Relaxed structures from a DFT study of these cases:
- HfI4 adsorbed on a full inhibitor layer of butanethiol (bound by BuSH → C4H9S* + ½ H2; 6.1 per nm²) on bare Cu(111)
- the reaction HfI4 → HfI3* + I* at a full inhibitor layer of butanethiol (bound by BuSH → C4H9S* + ½ H2; 6.1 per nm²) on bare Cu(111)
- the reaction [C4H9S]* + HfI4 → I* + [C4H9S]HfI3 at a full inhibitor layer of butanethiol (bound by BuSH → C4H9S* + ½ H2; 6.1 per nm²) on bare Cu(111)
- HfI4 adsorbed on a full inhibitor layer of butanethiol (bound by BuSH → C4H9S* + ½ H2; 6.1 per nm²), less one molecule per cell, on bare Cu(111)
- the reaction HfI4 → HfI3* + I* at a full inhibitor layer of butanethiol (bound by BuSH → C4H9S* + ½ H2; 6.1 per nm²), less one molecule per cell, on bare Cu(111)
- the reaction [C4H9S]* + HfI4 → I* + [C4H9S]HfI3 at a full inhibitor layer of butanethiol (bound by BuSH → C4H9S* + ½ H2; 6.1 per nm²), less one molecule per cell, on bare Cu(111)

They can include metastable forms and reference structures, such as a clean host or a free molecule. Learned potentials proposed many of the starting structures, and made any amorphous part.

A slab (C36Cu108H81HfI4S9), relaxed in r2SCAN+rVV10 with the first 54 atoms held:
239
Lattice="13.0813 0 0 -6.5407 11.3288 0 0 0 32.5" pbc="T T F"
Cu 2.907 0 6
Cu 7.267 0 6
Cu 11.628 0 6
Cu 0.727 1.259 6
Cu 5.087 1.259 6
Cu 9.448 1.259 6
Cu -1.454 2.518 6
Cu 2.907 2.518 6
Cu 7.267 2.518 6
Cu 0.727 3.776 6
Cu 5.087 3.776 6
Cu 9.448 3.776 6
Cu -1.454 5.035 6
Cu 2.907 5.035 6
Cu 7.267 5.035 6
Cu -3.634 6.294 6
Cu 0.727 6.294 6
Cu 5.087 6.294 6
Cu -1.454 7.553 6
Cu 2.907 7.553 6
Cu 7.267 7.553 6
Cu -3.634 8.811 6
Cu 0.727 8.811 6
Cu 5.087 8.811 6
Cu -5.814 10.07 6
Cu -1.453 10.07 6
Cu 2.907 10.07 6
Cu 1.454 0 8.056
Cu 5.814 0 8.056
Cu 10.174 0 8.056
Cu -0.727 1.259 8.056
Cu 3.634 1.259 8.056
Cu 7.994 1.259 8.056
Cu 1.454 2.518 8.056
Cu 5.814 2.518 8.056
Cu 10.174 2.518 8.056
Cu -0.727 3.776 8.056
Cu 3.634 3.776 8.056
Cu 7.994 3.776 8.056
Cu -2.907 5.035 8.056
Cu 1.454 5.035 8.056
Cu 5.814 5.035 8.056
Cu -0.727 6.294 8.056
Cu 3.634 6.294 8.056
Cu 7.994 6.294 8.056
Cu -2.907 7.553 8.056
Cu 1.454 7.553 8.056
Cu 5.814 7.553 8.056
Cu -5.087 8.811 8.056
Cu -0.727 8.811 8.056
Cu 3.634 8.811 8.056
Cu -2.907 10.07 8.056
Cu 1.454 10.07 8.056
Cu 5.814 10.07 8.056
Cu 2.163 1.245 10.134
Cu 6.525 1.245 10.135
Cu 10.885 1.245 10.135
Cu -0.007 2.511 10.094
Cu 4.353 2.511 10.092
Cu 8.714 2.511 10.094
Cu 2.175 3.755 10.095
Cu 6.536 3.754 10.096
Cu 10.897 3.754 10.096
Cu -0.017 5.021 10.134
Cu 4.343 5.021 10.136
Cu 8.704 5.021 10.135
Cu -2.187 6.287 10.094
Cu 2.173 6.288 10.094
Cu 6.533 6.287 10.094
Cu -0.005 7.531 10.095
Cu 4.356 7.53 10.096
Cu 8.716 7.529 10.096
Cu -2.198 8.797 10.136
Cu 2.164 8.797 10.135
Cu 6.524 8.797 10.134
Cu -4.368 10.063 10.093
Cu -0.007 10.064 10.094
Cu 4.353 10.063 10.095
Cu -2.185 11.306 10.094
Cu 2.176 11.306 10.096
Cu 6.536 11.306 10.095
Cu 0.729 1.252 12.149
Cu 5.089 1.252 12.146
Cu 9.451 1.251 12.148
Cu -1.446 2.556 12.146
Cu 2.914 2.558 12.142
Cu 7.274 2.556 12.146
Cu 0.734 3.721 12.144
Cu 5.093 3.722 12.145
Cu 9.454 3.721 12.145
Cu -1.45 5.028 12.149
Cu 7.27 5.027 12.149
Cu -3.627 6.332 12.146
Cu 0.734 6.335 12.144
Cu 5.093 6.333 12.146
Cu -1.448 7.498 12.146
Cu 2.914 7.499 12.147
Cu 7.275 7.496 12.145
Cu 0.73 8.805 12.149
Cu 5.091 8.804 12.15
Cu -5.807 10.109 12.144
Cu -1.447 10.109 12.146
Cu 2.914 10.109 12.147
Cu -3.627 11.272 12.141
Cu 0.733 11.275 12.146
Cu 5.094 11.274 12.145
Cu 2.907 5.029 12.151
Cu -3.635 8.803 12.151
S 3.557 1.252 13.91
S 7.932 1.253 13.917
S 12.286 1.251 13.918
S 1.374 5.028 13.918
S 5.745 5.028 13.916
S 10.11 5.027 13.917
S -0.792 8.805 13.916
S 3.573 8.805 13.92
S 7.912 8.805 13.919
H 5.358 0.378 15.247
H 5.35 2.149 15.239
H -3.373 9.7 15.248
H 0.996 0.375 15.267
H 9.726 0.383 15.268
C 4.721 1.261 15.347
H 0.994 2.145 15.255
H 9.714 2.154 15.259
H 3.166 4.145 15.265
H -1.185 4.155 15.275
H 7.537 4.156 15.268
H -1.191 5.925 15.262
H 3.167 5.916 15.255
H 7.529 5.926 15.258
H -3.371 7.929 15.26
H 0.998 7.93 15.268
H 5.359 7.93 15.276
H 0.994 9.7 15.257
H 5.353 9.7 15.267
C 0.362 1.259 15.363
C 9.086 1.264 15.364
C -1.822 5.039 15.368
C 2.533 5.031 15.362
C 6.899 5.038 15.364
C -4.005 8.814 15.358
C 0.362 8.814 15.363
C 4.722 8.814 15.371
C 3.935 1.263 16.643
H 3.276 0.387 16.672
H 7.637 0.388 16.681
H 11.996 0.392 16.69
C -0.428 1.269 16.658
C 8.293 1.266 16.657
H -1.093 2.141 16.672
H 3.273 2.137 16.667
H 7.628 2.138 16.676
H 1.078 4.168 16.682
H 5.444 4.169 16.68
H 9.804 4.171 16.686
C -2.617 5.046 16.659
C 1.741 5.041 16.655
C 6.106 5.042 16.657
H -3.278 5.921 16.675
H 1.083 5.918 16.672
H 5.448 5.919 16.679
H -1.094 7.948 16.681
H 3.268 7.944 16.689
H 7.627 7.95 16.685
C -4.79 8.822 16.656
C -0.431 8.821 16.656
C 3.929 8.819 16.664
H -5.446 9.7 16.681
H -1.088 9.698 16.676
H 3.269 9.695 16.682
H 5.505 0.4 17.837
H 5.49 2.146 17.841
H 1.13 0.415 17.876
H 9.857 0.409 17.862
C 0.465 1.286 17.894
C 4.837 1.267 17.873
C 9.185 1.273 17.895
H 1.124 2.161 17.852
H 9.835 2.155 17.869
H -1.062 4.181 17.87
H 3.29 4.169 17.873
H 7.666 4.17 17.856
C 2.631 5.045 17.894
C 7 5.04 17.893
C -1.725 5.053 17.897
H -1.065 5.927 17.863
H 3.297 5.915 17.859
H 7.656 5.917 17.868
H -3.229 7.945 17.852
H 1.122 7.945 17.861
H 5.484 7.95 17.874
C -3.889 8.819 17.888
C 0.462 8.82 17.893
C 4.821 8.822 17.902
H -3.227 9.691 17.855
H 1.126 9.692 17.862
H 5.481 9.697 17.87
C -0.328 1.302 19.194
C 4.053 1.255 19.177
C 8.389 1.257 19.194
H -0.99 2.172 19.242
C 6.208 5.024 19.194
C -2.518 5.057 19.198
C 1.834 5.059 19.192
H 1.182 5.935 19.246
C -4.673 8.817 19.194
C -0.328 8.821 19.195
C 4.027 8.823 19.202
H 3.421 0.366 19.255
H 7.755 0.367 19.258
H 12.127 0.41 19.287
H 3.401 2.13 19.263
H 7.732 2.128 19.27
H 5.569 4.138 19.256
H 1.198 4.173 19.275
H 9.922 4.174 19.272
H -3.166 5.936 19.262
H 5.557 5.9 19.273
H -0.98 7.945 19.262
H 3.386 7.94 19.274
H 7.76 7.939 19.264
H -5.311 9.702 19.273
H -0.963 9.708 19.273
H 3.379 9.703 19.268
H 4.728 1.258 20.036
H 0.333 1.338 20.063
H 9.047 1.259 20.066
H 6.867 5.018 20.064
H -1.858 5.065 20.067
H 2.492 5.077 20.063
H -4.006 8.81 20.059
H 0.334 8.81 20.063
H 4.687 8.829 20.072
I 2.151 0.003 22.522
I 4.344 3.79 22.54
I 6.524 0.004 22.555
Hf 4.331 1.265 23.41
I 4.311 1.265 26.073

A slab (C36Cu108H81HfI4S9), relaxed in r2SCAN+rVV10 with the first 54 atoms held:
239
Lattice="13.0813 0 0 -6.5407 11.3288 0 0 0 32.5" pbc="T T F"
Cu 2.907 0 6
Cu 7.267 0 6
Cu 11.628 0 6
Cu 0.727 1.259 6
Cu 5.087 1.259 6
Cu 9.448 1.259 6
Cu -1.454 2.518 6
Cu 2.907 2.518 6
Cu 7.267 2.518 6
Cu 0.727 3.776 6
Cu 5.087 3.776 6
Cu 9.448 3.776 6
Cu -1.454 5.035 6
Cu 2.907 5.035 6
Cu 7.267 5.035 6
Cu -3.634 6.294 6
Cu 0.727 6.294 6
Cu 5.087 6.294 6
Cu -1.454 7.553 6
Cu 2.907 7.553 6
Cu 7.267 7.553 6
Cu -3.634 8.811 6
Cu 0.727 8.811 6
Cu 5.087 8.811 6
Cu -5.814 10.07 6
Cu -1.453 10.07 6
Cu 2.907 10.07 6
Cu 1.454 0 8.056
Cu 5.814 0 8.056
Cu 10.174 0 8.056
Cu -0.727 1.259 8.056
Cu 3.634 1.259 8.056
Cu 7.994 1.259 8.056
Cu 1.454 2.518 8.056
Cu 5.814 2.518 8.056
Cu 10.174 2.518 8.056
Cu -0.727 3.776 8.056
Cu 3.634 3.776 8.056
Cu 7.994 3.776 8.056
Cu -2.907 5.035 8.056
Cu 1.454 5.035 8.056
Cu 5.814 5.035 8.056
Cu -0.727 6.294 8.056
Cu 3.634 6.294 8.056
Cu 7.994 6.294 8.056
Cu -2.907 7.553 8.056
Cu 1.454 7.553 8.056
Cu 5.814 7.553 8.056
Cu -5.087 8.811 8.056
Cu -0.727 8.811 8.056
Cu 3.634 8.811 8.056
Cu -2.907 10.07 8.056
Cu 1.454 10.07 8.056
Cu 5.814 10.07 8.056
Cu 2.167 1.249 10.13
Cu 6.528 1.249 10.13
Cu 10.889 1.249 10.13
Cu -0.002 2.516 10.09
Cu 4.359 2.516 10.089
Cu 8.719 2.516 10.09
Cu 2.18 3.758 10.092
Cu 6.54 3.757 10.091
Cu 10.901 3.758 10.092
Cu -0.013 5.026 10.131
Cu 4.347 5.026 10.13
Cu 8.708 5.025 10.131
Cu -2.182 6.293 10.091
Cu 2.178 6.293 10.091
Cu 6.539 6.293 10.091
Cu -0.001 7.534 10.092
Cu 4.36 7.534 10.092
Cu 8.72 7.534 10.092
Cu -2.193 8.801 10.131
Cu 2.167 8.802 10.131
Cu 6.528 8.802 10.131
Cu -4.363 10.069 10.091
Cu -0.002 10.069 10.091
Cu 4.359 10.069 10.091
Cu -2.181 11.309 10.092
Cu 2.18 11.31 10.092
Cu 6.54 11.31 10.092
Cu 0.734 1.251 12.142
Cu 5.094 1.25 12.14
Cu 9.455 1.251 12.142
Cu -1.445 2.557 12.141
Cu 2.917 2.558 12.14
Cu 7.277 2.557 12.14
Cu 0.735 3.72 12.14
Cu 5.097 3.719 12.138
Cu 9.456 3.72 12.141
Cu -1.447 5.028 12.144
Cu 2.913 5.028 12.143
Cu 7.272 5.028 12.142
Cu -3.625 6.334 12.142
Cu 0.736 6.334 12.142
Cu 5.097 6.335 12.141
Cu -1.445 7.497 12.142
Cu 2.916 7.498 12.142
Cu 7.277 7.498 12.141
Cu -3.627 8.804 12.143
Cu 0.733 8.804 12.144
Cu 5.094 8.805 12.143
Cu -5.804 10.109 12.143
Cu -1.444 10.108 12.143
Cu 2.917 10.109 12.141
Cu -3.624 11.272 12.141
Cu 0.736 11.273 12.142
Cu 5.097 11.273 12.142
S 3.57 1.248 13.905
S 7.933 1.248 13.908
S 12.295 1.25 13.909
S 1.388 5.026 13.907
S 5.739 5.023 13.905
S 10.11 5.024 13.909
S -0.787 8.801 13.913
S 3.572 8.8 13.911
S 7.934 8.802 13.911
H 5.345 0.329 15.245
H 5.384 2.1 15.239
H 9.744 2.102 15.244
H 7.543 4.148 15.239
H 1.013 7.921 15.248
H 5.362 7.898 15.245
H 9.707 0.331 15.252
H 1.001 0.355 15.25
C 4.732 1.229 15.346
H 1.008 2.126 15.254
H -1.179 4.138 15.251
H 3.179 4.151 15.259
C 6.899 5.024 15.348
H -1.194 5.909 15.268
H 3.166 5.922 15.259
H 7.52 5.919 15.252
H -3.355 7.914 15.252
H -3.353 9.685 15.25
H 1.002 9.692 15.253
H 5.372 9.67 15.252
C 0.372 1.243 15.355
C 9.093 1.23 15.352
C -1.82 5.017 15.359
C 2.539 5.031 15.358
C -3.986 8.8 15.355
C 0.375 8.802 15.356
C 4.735 8.787 15.353
C 3.947 1.25 16.643
C 8.307 1.254 16.649
C 1.743 5.025 16.65
C 6.111 5.006 16.644
H 3.26 0.396 16.668
H 7.623 0.398 16.678
H 12 0.372 16.674
C -0.416 1.244 16.651
H -1.071 2.123 16.678
H 3.314 2.146 16.671
H 7.671 2.148 16.672
H 1.094 4.142 16.673
H 5.475 4.113 16.673
H 9.821 4.113 16.669
C -2.614 4.999 16.652
H -3.287 5.864 16.679
H 1.072 5.893 16.669
H 5.427 5.863 16.667
H -1.055 7.909 16.685
H 3.291 7.913 16.68
H 7.647 7.93 16.679
C -4.771 8.803 16.653
C -0.407 8.793 16.655
C 3.952 8.787 16.653
H -5.428 9.68 16.68
H -1.078 9.66 16.683
H 3.294 9.663 16.682
H 5.475 0.324 17.844
H 1.141 0.359 17.846
H 5.536 2.07 17.844
H 9.898 2.084 17.838
H 7.65 5.926 17.833
H 1.172 7.943 17.847
H 5.517 7.908 17.843
H 1.145 9.69 17.848
H 5.523 9.655 17.841
H 9.838 0.338 17.855
C 0.483 1.234 17.884
C 4.845 1.22 17.876
C 9.207 1.235 17.881
H 1.147 2.106 17.857
H -1.043 4.146 17.853
H 3.305 4.174 17.865
H 7.692 4.179 17.851
C -1.721 5.006 17.89
C 2.632 5.039 17.89
C 7.01 5.037 17.876
H -1.076 5.892 17.865
H 3.283 5.921 17.86
H -3.214 7.92 17.85
C -3.87 8.798 17.885
C 0.498 8.806 17.885
C 4.859 8.784 17.88
H -3.205 9.668 17.85
H 3.369 0.399 19.245
H 12.122 0.354 19.249
C -0.305 1.228 19.188
C 4.053 1.25 19.176
C 8.422 1.277 19.185
H 3.448 2.159 19.248
H 7.809 2.181 19.246
C -2.514 4.982 19.19
C 1.832 5.034 19.186
C 6.222 5.035 19.178
H 1.172 5.904 19.246
H 5.549 5.896 19.233
C -4.655 8.803 19.191
C -0.283 8.793 19.193
C 4.082 8.788 19.191
H 7.747 0.42 19.27
H -0.937 2.117 19.272
H 1.204 4.141 19.259
H 5.606 4.134 19.269
H 9.944 4.086 19.256
H -3.178 5.848 19.263
H -0.915 7.904 19.266
H 3.444 7.904 19.276
H 7.775 7.927 19.263
H -5.292 9.689 19.265
H -0.937 9.667 19.271
H 3.435 9.667 19.264
H 4.711 1.222 20.047
H 6.882 5.073 20.048
H 0.361 1.209 20.053
H 9.087 1.267 20.051
H -1.853 4.994 20.06
H 2.487 5.052 20.059
H -3.989 8.796 20.056
H 0.387 8.799 20.056
H 4.756 8.796 20.05
I 2.273 2.513 22.524
I 6.628 2.523 22.502
I 4.431 6.289 22.519
Hf 4.451 3.774 23.413
I 4.467 3.77 26.077

A slab (C36Cu108H81S9), relaxed in r2SCAN+rVV10 with the first 54 atoms held:
234
Lattice="13.0813 0 0 -6.5407 11.3288 0 0 0 27.5" pbc="T T F"
Cu 2.907 0 6
Cu 7.267 0 6
Cu 11.628 0 6
Cu 0.727 1.259 6
Cu 5.087 1.259 6
Cu 9.448 1.259 6
Cu -1.454 2.518 6
Cu 2.907 2.518 6
Cu 7.267 2.518 6
Cu 0.727 3.776 6
Cu 5.087 3.776 6
Cu 9.448 3.776 6
Cu -1.454 5.035 6
Cu 2.907 5.035 6
Cu 7.267 5.035 6
Cu -3.634 6.294 6
Cu 0.727 6.294 6
Cu 5.087 6.294 6
Cu -1.454 7.553 6
Cu 2.907 7.553 6
Cu 7.267 7.553 6
Cu -3.634 8.811 6
Cu 0.727 8.811 6
Cu 5.087 8.811 6
Cu -5.814 10.07 6
Cu -1.453 10.07 6
Cu 2.907 10.07 6
Cu 1.454 0 8.055
Cu 5.814 0 8.055
Cu 10.174 0 8.055
Cu -0.727 1.259 8.055
Cu 3.634 1.259 8.055
Cu 7.994 1.259 8.055
Cu 1.454 2.518 8.055
Cu 5.814 2.518 8.055
Cu 10.174 2.518 8.055
Cu -0.727 3.776 8.055
Cu 3.634 3.776 8.055
Cu 7.994 3.776 8.055
Cu -2.907 5.035 8.055
Cu 1.454 5.035 8.055
Cu 5.814 5.035 8.055
Cu -0.727 6.294 8.055
Cu 3.634 6.294 8.055
Cu 7.994 6.294 8.055
Cu -2.907 7.553 8.055
Cu 1.454 7.553 8.055
Cu 5.814 7.553 8.055
Cu -5.087 8.811 8.055
Cu -0.727 8.811 8.055
Cu 3.634 8.811 8.055
Cu -2.907 10.07 8.055
Cu 1.454 10.07 8.055
Cu 5.814 10.07 8.055
Cu 13.061 0.004 10.087
Cu 2.176 1.249 10.083
Cu 6.534 1.256 10.122
Cu 10.892 1.25 10.135
Cu -0.017 2.5 10.099
Cu 4.372 2.495 10.105
Cu 8.71 2.49 10.116
Cu 2.171 3.767 10.072
Cu 6.537 3.773 10.099
Cu 10.887 3.77 10.081
Cu -0.015 5.038 10.102
Cu 4.374 5.027 10.114
Cu 8.711 5.042 10.105
Cu -2.187 6.288 10.128
Cu 2.174 6.281 10.094
Cu 6.532 6.278 10.131
Cu -0.012 7.53 10.092
Cu 4.353 7.546 10.097
Cu 8.708 7.562 10.084
Cu -2.178 8.817 10.105
Cu 2.183 8.791 10.139
Cu 6.544 8.81 10.119
Cu 0.007 10.041 10.109
Cu 4.355 10.047 10.121
Cu -4.363 10.074 10.13
Cu -2.186 11.315 10.096
Cu 2.176 11.31 10.088
Cu 0.777 1.329 12.134
Cu 2.896 2.553 12.104
Cu 0.746 3.775 12.093
Cu 9.416 3.774 12.089
Cu 2.897 4.984 12.112
Cu 9.43 6.303 12.144
Cu 7.225 7.532 12.143
Cu -1.498 7.583 12.138
Cu -3.608 8.875 12.139
Cu -5.821 10.093 12.146
Cu 0.695 11.321 12.105
Cu 2.875 0.068 12.156
Cu 5.051 1.251 12.196
Cu 9.428 1.26 12.181
Cu 7.235 2.502 12.177
Cu 11.629 2.497 12.152
Cu 5.029 3.749 12.156
Cu 7.274 5.044 12.187
Cu -1.455 5.05 12.156
Cu 0.77 6.225 12.164
Cu 5.046 6.266 12.186
Cu 2.872 7.474 12.154
Cu 0.718 8.761 12.17
Cu 5.122 8.808 12.164
Cu 2.893 10.012 12.173
Cu -1.399 10.069 12.162
Cu 5.047 11.294 12.151
S 0.035 0.137 13.875
S -1.917 3.768 13.943
S -0.068 7.391 13.909
S -4.352 7.632 13.877
S 4.329 7.657 13.935
S -2.246 11.173 13.949
S 2.288 11.286 13.941
S 6.64 3.796 13.956
H -0.068 2.795 15.149
H 8.743 3.599 15.125
H 0.06 4.568 15.089
H -4.791 10.298 15.107
H 6.128 0.767 15.194
H -2.582 6.608 15.15
H 6.216 6.946 15.237
H 4.287 10.807 15.184
C -0.619 3.731 15.268
H 1.734 8.179 15.278
H 0.37 9.319 15.284
C -5.82 10.577 15.345
C 9.977 0.129 15.387
C 5.052 0.753 15.379
H 10.321 1.167 15.381
H 4.662 1.774 15.373
H 7.725 2.176 15.36
C 7.729 3.268 15.365
H 4.858 5.805 15.403
H 8.93 5.827 15.437
C -3.638 6.788 15.364
C 5.139 6.86 15.404
C 0.649 8.266 15.373
H 6.665 9.664 15.432
H 1.343 0.938 16.525
H -3.252 8.558 16.515
C 0.629 0.108 16.592
C -1.314 3.822 16.612
H 7.212 4.922 16.639
H 0.335 6.556 16.632
C -3.853 7.644 16.597
C 0.121 7.631 16.646
H 8.183 7.97 16.633
H 4.803 8.645 16.563
H -1.523 10.313 16.605
C 4.707 0.035 16.671
H 12.713 0.558 16.658
H 11.001 3.039 16.672
C 7.217 3.826 16.675
H -1.849 4.776 16.679
C 4.683 7.559 16.671
H -0.969 7.737 16.672
H 2.475 10.025 16.654
C 2.734 11.087 16.675
H 3.619 0.038 16.801
H 8.328 0.306 16.753
H 6.172 3.532 16.833
H 3.615 7.364 16.814
S 3.426 3.913 17.432
H 0.152 2.708 17.698
H 9.092 3.745 17.743
H 0.446 4.422 17.706
H 6.448 0.693 17.751
H 8.165 2.263 17.808
C 8.074 3.354 17.847
C -0.352 3.675 17.781
H 6.515 7.249 17.761
H 6.754 9.742 17.842
H -4.638 10.182 17.788
C -5.646 10.602 17.842
H 4.517 10.792 17.838
C 10.137 0.054 17.899
C 5.359 0.697 17.88
H 10.447 1.105 17.877
H 5.047 1.747 17.911
H 8.971 5.979 17.927
H -2.468 6.577 17.858
C -3.515 6.897 17.884
C 5.442 7.069 17.899
H 1.813 8.129 17.874
C 0.724 8.248 17.903
H 0.533 9.328 17.909
H 5.302 5.986 17.98
H 1.816 2.933 18.897
C 2.825 3.323 19.041
C 0.735 0.054 19.138
C -1.06 3.777 19.126
C -3.767 7.729 19.134
H -3.183 8.653 19.119
H 5.032 8.84 19.096
H -0.265 0.488 19.218
H 1.455 0.872 19.193
H 11.258 2.999 19.23
C 7.486 3.762 19.19
H -1.561 4.743 19.238
H 0.361 6.537 19.179
C 0.18 7.614 19.175
C 4.958 7.751 19.171
H 8.26 8.008 19.215
H -1.225 10.275 19.168
C 2.881 11.083 19.21
C -1.544 11.322 19.18
H 3.914 0.006 19.341
H 8.502 0.339 19.298
H 6.486 3.341 19.312
H 7.389 4.849 19.267
H -0.898 7.77 19.264
H 2.611 10.027 19.277
H 3.435 2.47 19.363
H 3.911 7.499 19.363
H 2.314 5.28 19.742
H 4.831 4.96 19.894
H 5.467 0.472 20.042
H 8.107 3.42 20.021
H -0.357 3.668 19.954
H -3.497 7.177 20.037
H 5.536 7.435 20.041
H -5.648 10.739 20.007
C 2.787 4.379 20.147
H 0.651 8.036 20.065
H 3.512 11.321 20.069
C 4.156 4.727 20.723
H 4.86 2.686 21.016
H 2.143 4.017 20.961
H 4.075 5.637 21.325
C 4.748 3.615 21.58
H 5.736 3.886 21.96
H 4.106 3.401 22.439

A slab (C36Cu108H81HfI4S9), relaxed in r2SCAN+rVV10 with the first 54 atoms held:
239
Lattice="13.0813 0 0 -6.5407 11.3288 0 0 0 32.5" pbc="T T F"
Cu 2.907 0 6
Cu 7.267 0 6
Cu 11.628 0 6
Cu 0.727 1.259 6
Cu 5.087 1.259 6
Cu 9.448 1.259 6
Cu -1.454 2.518 6
Cu 2.907 2.518 6
Cu 7.267 2.518 6
Cu 0.727 3.776 6
Cu 5.087 3.776 6
Cu 9.448 3.776 6
Cu -1.454 5.035 6
Cu 2.907 5.035 6
Cu 7.267 5.035 6
Cu -3.634 6.294 6
Cu 0.727 6.294 6
Cu 5.087 6.294 6
Cu -1.454 7.553 6
Cu 2.907 7.553 6
Cu 7.267 7.553 6
Cu -3.634 8.811 6
Cu 0.727 8.811 6
Cu 5.087 8.811 6
Cu -5.814 10.07 6
Cu -1.453 10.07 6
Cu 2.907 10.07 6
Cu 1.454 0 8.056
Cu 5.814 0 8.056
Cu 10.174 0 8.056
Cu -0.727 1.259 8.056
Cu 3.634 1.259 8.056
Cu 7.994 1.259 8.056
Cu 1.454 2.518 8.056
Cu 5.814 2.518 8.056
Cu 10.174 2.518 8.056
Cu -0.727 3.776 8.056
Cu 3.634 3.776 8.056
Cu 7.994 3.776 8.056
Cu -2.907 5.035 8.056
Cu 1.454 5.035 8.056
Cu 5.814 5.035 8.056
Cu -0.727 6.294 8.056
Cu 3.634 6.294 8.056
Cu 7.994 6.294 8.056
Cu -2.907 7.553 8.056
Cu 1.454 7.553 8.056
Cu 5.814 7.553 8.056
Cu -5.087 8.811 8.056
Cu -0.727 8.811 8.056
Cu 3.634 8.811 8.056
Cu -2.907 10.07 8.056
Cu 1.454 10.07 8.056
Cu 5.814 10.07 8.056
Cu 6.541 1.235 10.135
Cu 2.17 1.253 10.118
Cu 10.899 1.278 10.119
Cu -0.006 2.51 10.13
Cu 4.365 2.496 10.142
Cu 8.706 2.519 10.082
Cu 2.169 3.757 10.081
Cu 6.541 3.754 10.11
Cu 10.894 3.772 10.089
Cu -0.005 5.027 10.13
Cu 4.362 4.995 10.108
Cu 8.709 5.049 10.123
Cu -2.19 6.291 10.132
Cu 2.19 6.279 10.124
Cu 6.536 6.28 10.082
Cu -0.007 7.522 10.081
Cu 4.359 7.539 10.084
Cu 8.712 7.557 10.083
Cu -2.174 8.81 10.095
Cu 2.181 8.788 10.126
Cu 6.536 8.81 10.139
Cu 0.011 10.043 10.119
Cu -4.365 10.074 10.121
Cu 4.356 10.066 10.084
Cu -2.19 11.305 10.086
Cu 2.185 11.312 10.081
Cu 6.534 11.318 10.085
Cu 11.568 0.018 12.088
Cu 9.455 1.281 12.102
Cu 2.907 2.503 12.146
Cu 9.394 3.804 12.091
Cu 2.942 4.994 12.12
Cu 5.071 6.265 12.083
Cu 7.184 7.514 12.121
Cu -1.481 7.577 12.138
Cu 5.078 8.811 12.142
Cu -3.58 8.865 12.104
Cu 2.909 10.072 12.137
Cu 2.886 0.044 12.167
Cu 5.089 1.192 12.17
Cu 0.715 1.275 12.169
Cu -1.457 2.535 12.208
Cu 7.267 2.497 12.177
Cu 5.098 3.675 12.214
Cu 0.733 3.767 12.157
Cu 7.273 5.025 12.156
Cu -1.46 5.063 12.167
Cu 0.78 6.245 12.161
Cu 9.413 6.337 12.184
Cu 2.929 7.461 12.185
Cu 0.744 8.722 12.164
Cu -1.382 10.057 12.152
Cu 7.269 10.055 12.175
Cu 0.756 11.206 12.156
S 0.001 0.012 13.906
S 8.157 0.996 13.913
S -2.161 3.862 13.948
S -0.165 7.356 13.944
S -4.472 7.802 13.853
S 3.699 8.631 13.948
S 6.053 4.712 14.004
S -2.349 10.998 13.984
I 2.283 3.846 14.418
H 10.105 0.016 14.975
H 5.883 0.964 15.105
H 4.325 1.82 15.087
H 8.102 4.05 15.114
H 5.179 7.117 15.114
H -0.114 9.485 15.081
H 5.708 8.809 15.249
C 9.382 0.775 15.285
C 4.807 0.854 15.26
H 1.609 1.078 15.346
H 9.897 1.738 15.349
H 6.824 2.857 15.338
H -0.453 4.87 15.304
H -2.762 6.896 15.271
C 4.847 8.137 15.318
C 0.332 8.511 15.3
H 1.42 8.598 15.253
C 7.043 3.925 15.356
C -3.83 7.075 15.422
C 0.993 0.182 15.454
H -0.474 3.106 15.472
C -1.097 4.002 15.456
H 8.747 6.116 15.548
H -4.892 10.638 15.485
H -0.625 1.092 16.542
H 7.924 8.335 16.54
H -3.505 8.929 16.451
H 1.765 10.713 16.509
C 4.501 0.315 16.647
C 8.675 0.412 16.576
H -1.237 7.943 16.649
C -0.142 7.945 16.628
C -4.107 8.021 16.578
C 4.128 8.262 16.649
H 3.432 0.102 16.733
C 0.081 0.262 16.662
H 7.79 1.047 16.694
C -1.922 4.129 16.718
C 6.683 4.528 16.698
H -2.51 5.05 16.685
H 6.778 5.62 16.661
H 0.173 6.897 16.706
H 3.275 7.573 16.668
H 3.711 9.273 16.737
H 6.012 10.681 16.72
H 10.441 3.305 16.778
H -1.522 10.688 16.79
H 5.628 4.322 16.917
H 5.964 1.551 17.629
H 4.354 2.234 17.595
C 4.905 1.298 17.74
H 7.636 2.887 17.717
H 8.589 4.346 17.677
H 0.139 9.775 17.734
H 3.892 11.235 17.719
C 9.57 0.575 17.802
H 9.982 1.589 17.808
C 7.569 3.976 17.812
H 5.337 6.933 17.839
C 5.03 7.983 17.85
H 5.949 8.575 17.758
C 0.392 8.715 17.831
H 1.486 8.661 17.832
H 1.444 1.368 17.914
H -0.394 3.238 17.946
H -0.35 4.983 17.906
C -3.825 7.384 17.936
C 0.868 0.435 17.958
C -1.033 4.129 17.959
H 8.637 6.489 18.046
H -2.785 7.04 17.97
H -4.94 10.954 18.042
I 2.747 4.651 18.658
H -3.475 9.234 19.021
C 8.838 0.322 19.114
C 4.653 0.76 19.142
H 12.319 1.244 19.148
C -0.151 8.181 19.148
C -4.09 8.332 19.098
H 7.944 8.649 19.117
C -0.027 0.435 19.189
H 7.985 0.999 19.224
C 7.054 4.334 19.195
H -1.238 8.289 19.199
C 4.347 8.309 19.172
H 4.105 9.373 19.24
H 1.916 10.629 19.168
H 3.592 0.547 19.298
C -1.82 4.183 19.261
H -2.436 5.084 19.316
H 6.942 5.416 19.313
H 0.084 7.12 19.269
H 3.41 7.754 19.276
H 5.963 10.822 19.267
H -1.332 11.161 19.312
H 10.592 3.322 19.355
H 6.069 3.892 19.363
H 4.962 1.474 19.909
H 9.498 0.477 19.971
H 7.719 3.982 19.987
H 4.979 8.048 20.024
H 0.276 8.713 20.001
H 0.554 0.559 20.105
H -1.154 4.181 20.128
H -3.869 7.858 20.057
Hf 2.886 4.703 21.338
H 6.768 7.424 21.5
H 6.11 9.855 21.602
H -5.221 9.656 21.685
S 5.13 5.18 21.886
C 6.924 9.452 22.21
I 2.191 2.308 22.342
I 1.355 6.622 22.415
C 6.733 7.961 22.453
H 4.578 8.043 22.558
H 7.56 7.569 23.055
C 5.414 7.657 23.152
H 6.94 10.009 23.15
C 5.183 6.184 23.444
H 6.008 5.755 24.015
H 4.262 6.024 24.003
H 5.381 8.186 24.113
